Relaxed structures: Fm-3m Al(100) on P-4m2 CdZnTe2(001) [zincblende (100)]

5 cells of Al(100) on 2 of CdZnTe2(001), with [031] along [110]; the film is strained by −0.4% and −0.4% in the plane and +0.5% along its normal. The learned potential PET-MAD placed the film on the substrate, for up to three pairs of terminations. DFT then relaxed up to 6 Å on each side of the interface, with the rest of the substrate held and the rest of the film rigid, and the same atoms of each slab alone.

The strained slab of Fm-3m Al(100) alone (Al30), relaxed in r2SCAN+rVV10:
30
Lattice="4.4305 4.4305 0 -4.4305 4.4305 0 0 0 24" pbc="T T F"
Al 0.878 2.658 7.074
Al -1.78 3.545 7.074
Al 4.422 4.431 7.074
Al 1.764 5.317 7.074
Al -0.894 6.203 7.074
Al -0.895 1.772 9.075
Al 2.65 3.545 9.075
Al -0.008 4.431 9.075
Al -2.667 5.317 9.075
Al 0.878 7.089 9.075
Al 0.878 2.659 11.048
Al -1.781 3.545 11.048
Al 4.422 4.431 11.048
Al 1.764 5.317 11.048
Al -0.895 6.203 11.048
Al -0.895 1.772 13.013
Al 2.65 3.545 13.013
Al -0.009 4.431 13.013
Al -2.667 5.317 13.013
Al 0.877 7.089 13.013
Al 0.876 2.658 15.033
Al -1.782 3.545 15.033
Al 4.42 4.431 15.033
Al 1.762 5.317 15.033
Al -0.896 6.203 15.033
Al -0.896 1.77 17.068
Al 2.649 3.543 17.068
Al -0.01 4.429 17.068
Al -2.668 5.315 17.068
Al 0.877 7.087 17.068
